Relaxed surfaces of Hg2Ta2O7 (Fd-3m)

Miller indices refer to the conventional cell with roughly a = 10.5 Å. A slab's termination, or an adsorbate's site, needn't be the most stable one. Unless it was free, the lattice is the bulk crystal's, which may come from another functional.

A (211) slab (20 Hg, 70 O and 20 Ta atoms), relaxed in r2SCAN+rVV10 with the first 38 atoms held:
110
Lattice="7.3891 0 0 0 18.0994 0 0 0 25.5652" pbc="T T F"
O 1.847 0.394 11.159
O 1.847 13.969 11.159
O 4.135 1.903 11.462
O 6.948 1.903 11.462
O 4.135 6.427 11.462
O 6.948 6.427 11.462
Ta 0 0 11.716
Ta 3.695 0 11.716
Hg 0 9.05 11.716
Hg 3.695 9.05 11.716
O 0.441 11.672 11.971
O 3.254 11.672 11.971
O 0.441 16.197 11.971
O 3.254 16.197 11.971
O 5.542 4.131 12.274
O 5.542 17.705 12.274
O 1.847 3.771 12.783
Hg 1.847 6.033 12.783
Ta 5.542 6.033 12.783
O 1.847 8.296 12.783
Ta 1.847 15.083 12.783
Hg 5.542 15.083 12.783
O 5.542 7.936 13.292
O 5.542 12.461 13.292
O 0.441 0.394 13.595
O 3.254 0.394 13.595
O 0.441 13.969 13.595
O 3.254 13.969 13.595
Hg 0 3.017 13.849
Hg 3.695 3.017 13.849
Ta 0 12.066 13.849
Ta 3.695 12.066 13.849
O 4.135 5.639 14.104
O 6.948 5.639 14.104
O 4.135 10.164 14.104
O 6.948 10.164 14.104
O 1.847 11.672 14.407
O 1.847 16.197 14.407
O 2.239 13.086 6.495
O 2.198 10.138 7.249
O 5.521 17.649 7.153
O 3.428 5.338 7.691
Ta 2.062 11.98 7.811
Hg 2.68 3.498 7.857
O 0.791 7.019 7.914
O 7.013 9.595 8.069
Ta 1.301 8.808 8.4
Hg 5.139 8.939 8.464
Hg 1.894 17.927 8.583
O 1.77 1.9 8.696
O 1.882 15.844 8.743
Ta 5.554 0.184 8.776
O 5.493 2.04 8.912
O 3.318 8.011 8.874
O 5.653 6.505 9.084
O 0.683 12.582 9.058
O 3.325 12.452 9.195
Ta 3.755 6.075 9.426
Ta 0.109 6.171 9.61
Hg 0.093 14.959 9.565
Hg 3.654 14.962 9.568
O 7.023 4.239 9.823
O 4.112 17.593 9.802
O 7.02 17.619 9.79
O 4.225 4.231 9.936
O 1.8 10.317 9.851
O 1.94 5.571 10.031
O 0.838 7.995 10.093
O 5.564 14.251 10.477
Ta 5.614 3.157 10.589
Hg 5.498 12.043 10.562
Hg 1.849 2.957 10.747
Ta 1.84 12.005 10.706
O 5.452 9.955 10.837
O 5.452 2.111 14.728
Hg 1.849 9.11 14.819
Ta 1.84 0.061 14.859
Hg 5.498 0.023 15.004
Ta 5.614 8.91 14.976
O 5.564 15.915 15.088
O 0.838 4.071 15.472
O 1.94 6.496 15.534
O 4.225 7.836 15.629
O 1.8 1.75 15.714
O 7.023 7.827 15.742
O 7.02 12.547 15.776
O 4.112 12.572 15.764
Ta 0.109 5.895 15.956
Hg 0.093 15.207 16
Hg 3.654 15.204 15.997
Ta 3.755 5.991 16.139
O 3.325 17.714 16.37
O 5.653 5.562 16.482
O 0.683 17.584 16.507
O 3.318 4.055 16.691
O 5.493 10.026 16.653
Ta 5.554 11.882 16.789
O 1.882 14.322 16.822
O 1.77 10.166 16.869
Hg 1.894 12.239 16.983
Hg 5.139 3.127 17.102
Ta 1.301 3.258 17.166
O 7.013 2.471 17.497
O 0.791 5.047 17.651
Hg 2.68 8.568 17.708
Ta 2.062 0.086 17.755
O 3.428 6.728 17.874
O 2.198 1.928 18.316
O 5.521 12.517 18.413
O 2.239 17.079 19.07

A (211) slab (20 Hg, 70 O and 20 Ta atoms), relaxed in r2SCAN+rVV10 with the first 44 atoms held:
110
Lattice="7.3891 0 0 0 18.0994 0 0 0 26.3772" pbc="T T F"
O 1.847 0.394 11.413
O 1.847 13.969 11.413
O 4.135 1.903 11.716
O 6.948 1.903 11.716
O 4.135 6.427 11.716
O 6.948 6.427 11.716
Ta 0 0 11.971
Ta 3.695 0 11.971
Hg 0 9.05 11.971
Hg 3.695 9.05 11.971
O 0.441 11.672 12.225
O 3.254 11.672 12.225
O 0.441 16.197 12.225
O 3.254 16.197 12.225
O 5.542 4.131 12.528
O 5.542 17.705 12.528
O 1.847 3.771 13.037
Hg 1.847 6.033 13.037
Ta 5.542 6.033 13.037
O 1.847 8.296 13.037
Ta 1.847 15.083 13.037
Hg 5.542 15.083 13.037
O 5.542 7.936 13.546
O 5.542 12.461 13.546
O 0.441 0.394 13.849
O 3.254 0.394 13.849
O 0.441 13.969 13.849
O 3.254 13.969 13.849
Hg 0 3.017 14.104
Hg 3.695 3.017 14.104
Ta 0 12.066 14.104
Ta 3.695 12.066 14.104
O 4.135 5.639 14.358
O 6.948 5.639 14.358
O 4.135 10.164 14.358
O 6.948 10.164 14.358
O 1.847 11.672 14.661
O 1.847 16.197 14.661
Ta 1.847 0 15.17
Hg 5.542 0 15.17
O 5.542 2.262 15.17
Hg 1.847 9.05 15.17
Ta 5.542 9.05 15.17
O 5.542 15.837 15.17
O 4.083 0.815 7.525
O 7 0.815 7.525
Hg 3.733 2.868 7.726
Hg 7.351 2.868 7.726
O 0.085 4.944 8.016
O 3.609 4.944 8.016
O 5.542 16.315 8.305
O 0.239 9.259 8.385
O 3.455 9.259 8.385
Hg 5.542 9.324 8.542
Ta 5.542 0.071 8.554
Hg 1.847 0.037 8.822
Ta 1.847 10.148 8.931
O 1.847 2.17 9.027
O 1.847 15.996 9.02
O 5.542 2.077 9.315
O 5.542 6.616 9.327
O 0.632 11.73 9.488
O 3.062 11.73 9.488
Ta 3.757 5.824 9.643
Ta 7.327 5.824 9.643
Hg 3.783 15.329 9.692
Hg 7.301 15.329 9.692
O 1.847 6.31 9.859
O 4.21 17.86 10.142
O 6.874 17.86 10.142
O 4.034 4.186 10.405
O 7.049 4.186 10.405
O 1.847 9.739 10.716
Hg 5.542 12.07 10.84
O 5.542 14.298 10.772
Ta 5.542 2.937 10.944
Hg 1.847 2.9 10.98
Ta 1.847 12.148 10.961
O 5.542 9.898 11.091
O 1.847 2.078 15.655
O 1.847 6.455 15.957
O 4.173 7.864 16.032
O 6.911 7.864 16.032
O 4.127 12.54 16.013
O 6.956 12.54 16.013
Ta 3.763 6.038 16.138
Ta 7.321 6.038 16.138
Hg 0.007 14.998 16.337
Hg 3.687 14.998 16.337
O 0.416 17.976 16.526
O 3.278 17.976 16.526
O 5.542 5.625 16.862
O 5.542 10.024 16.876
O 0.546 4.409 17.021
O 3.149 4.409 17.021
O 1.847 9.961 17.057
Ta 5.542 11.876 17.089
O 1.847 14.1 17.051
Hg 1.847 11.985 17.188
Ta 1.847 2.958 17.3
Hg 5.542 2.705 17.512
O 0.341 2.075 18.155
O 3.353 2.075 18.155
O 3.955 16.221 18.387
O 7.129 16.221 18.387
Ta 0.058 17.958 18.386
Ta 3.637 17.958 18.386
O 5.542 0.427 18.675
O 5.542 12.53 18.703
O 1.847 18.042 19.148

A (111) slab (16 Hg, 56 O and 16 Ta atoms), relaxed in r2SCAN+rVV10 with the first 32 atoms held:
88
Lattice="7.3891 0 0 0 12.7982 0 0 0 26.9663" pbc="T T F"
Ta 0 0 11.581
Ta 3.695 0 11.581
Ta 1.847 3.2 11.581
Hg 5.542 3.2 11.581
Ta 0 6.399 11.581
Ta 3.695 6.399 11.581
Hg 1.847 9.599 11.581
Ta 5.542 9.599 11.581
O 0.441 1.879 11.975
O 3.254 1.879 11.975
O 5.542 5.842 11.975
O 4.135 8.278 11.975
O 6.948 8.278 11.975
O 1.847 12.241 11.975
O 1.847 3.709 13.483
O 0.441 6.145 13.483
O 3.254 6.145 13.483
O 5.542 10.108 13.483
O 4.135 12.544 13.483
O 6.948 12.544 13.483
O 5.542 3.2 13.843
O 1.847 9.599 13.843
Hg 0 2.133 14.597
Hg 3.695 2.133 14.597
Ta 1.847 5.333 14.597
Hg 5.542 5.333 14.597
Hg 0 8.532 14.597
Hg 3.695 8.532 14.597
Hg 1.847 11.732 14.597
Ta 5.542 11.732 14.597
O 1.847 1.067 15.351
O 5.542 7.466 15.351
O 5.553 7.471 7.045
O 2.897 2.064 7.418
O 1.583 12.172 7.579
O 5.348 11.827 8.04
O 1.708 5.342 8.061
Hg 3.444 4.037 8.499
Hg 3.615 10.701 8.528
Hg 7.349 10.965 8.5
Ta 1.962 0.946 8.561
Hg 5.487 1.071 8.586
Hg 0 4.231 8.637
Hg 1.83 7.394 8.595
Ta 5.53 7.493 8.793
O 5.581 3.171 9.162
O 1.944 9.46 9.178
O 4.056 6.592 9.541
O 5.612 9.226 9.526
O 3.302 0.275 9.649
O 6.996 6.614 9.577
O 0.338 0.431 9.669
O 1.701 2.644 9.694
O 3.267 4.529 11.119
O 6.965 10.9 11.134
O 5.524 0.543 11.199
O 0.437 4.547 11.183
O 1.848 6.971 11.16
O 4.127 10.901 11.151
O 3.383 4.776 15.729
O 1.879 7.154 15.679
O 6.774 10.808 15.713
O 3.936 10.885 15.672
O 5.501 0.472 15.775
O 0.576 4.635 15.778
O 4.755 2.778 16.376
O 1.579 11.435 17.38
O 7.249 2.3 17.455
Ta 4.06 4.163 17.536
Ta 1.945 7.451 17.535
O 0.116 8.637 17.516
Ta 3.522 10.925 17.494
Ta 5.469 1.28 17.616
Hg 1.69 1.088 17.696
O 5.822 4.99 17.704
Hg 5.666 7.452 17.727
O 2.79 9.154 17.824
O 3.763 0.087 17.881
O 3.602 6.473 17.875
O 2.26 3.805 18.018
Ta 7.193 10.723 18.028
Ta 0.284 4.257 18.146
O 5.18 10.375 18.139
O 6.544 12.638 18.22
O 0.875 6.166 18.331
O 4.69 2.654 18.717
O 0.305 10.435 19.652
O 0.027 3.863 19.797

A (110) slab (12 Hg, 42 O and 12 Ta atoms), relaxed in r2SCAN+rVV10 with the first 22 atoms held:
66
Lattice="7.3891 0 0 0 10.4497 0 0 0 24.5771" pbc="T T F"
O 0.441 3.919 11.145
O 3.254 3.919 11.145
O 4.135 6.531 11.145
O 6.948 6.531 11.145
Ta 1.847 2.612 11.585
Hg 5.542 2.612 11.585
Hg 1.847 7.837 11.585
Ta 5.542 7.837 11.585
O 0.441 1.306 12.026
O 3.254 1.306 12.026
O 4.135 9.143 12.026
O 6.948 9.143 12.026
Ta 0 0 13.433
Ta 3.695 0 13.433
O 5.542 0.683 13.433
O 1.847 3.295 13.433
O 5.542 3.919 13.433
Hg 0 5.225 13.433
Hg 3.695 5.225 13.433
O 1.847 6.531 13.433
O 5.542 7.154 13.433
O 1.847 9.767 13.433
O 0.252 1.592 7.323
O 3.443 1.592 7.323
O 3.946 8.857 7.323
O 7.137 8.857 7.323
Hg 5.542 1.702 7.401
Hg 1.847 8.748 7.401
Ta 1.847 2.503 7.977
Ta 5.542 7.947 7.977
O 0.593 3.968 8.302
O 3.102 3.968 8.302
O 4.287 6.481 8.302
O 6.796 6.481 8.302
Ta 0 5.225 9.588
Ta 3.695 5.225 9.588
O 1.847 1.867 9.725
O 5.542 8.583 9.725
Hg 0 0 9.79
Hg 3.695 0 9.79
O 5.542 4.511 9.821
O 1.847 5.939 9.821
O 5.542 1.091 9.924
O 1.847 9.359 9.924
O 0.429 1.329 14.848
O 3.266 1.329 14.848
O 4.123 9.121 14.848
O 6.96 9.121 14.848
Hg 5.542 2.478 15.144
Hg 1.847 7.972 15.144
Ta 1.847 2.464 15.364
Ta 5.542 7.985 15.364
O 0.318 3.917 15.904
O 3.377 3.917 15.904
O 4.012 6.533 15.904
O 7.071 6.533 15.904
O 5.542 1.099 16.878
O 1.847 9.35 16.878
Hg 0 0 17.049
Hg 3.695 0 17.049
O 1.847 2.01 17.128
Ta 0 5.225 17.079
Ta 3.695 5.225 17.079
O 5.542 8.439 17.128
O 5.542 4.963 17.74
O 1.847 5.487 17.74
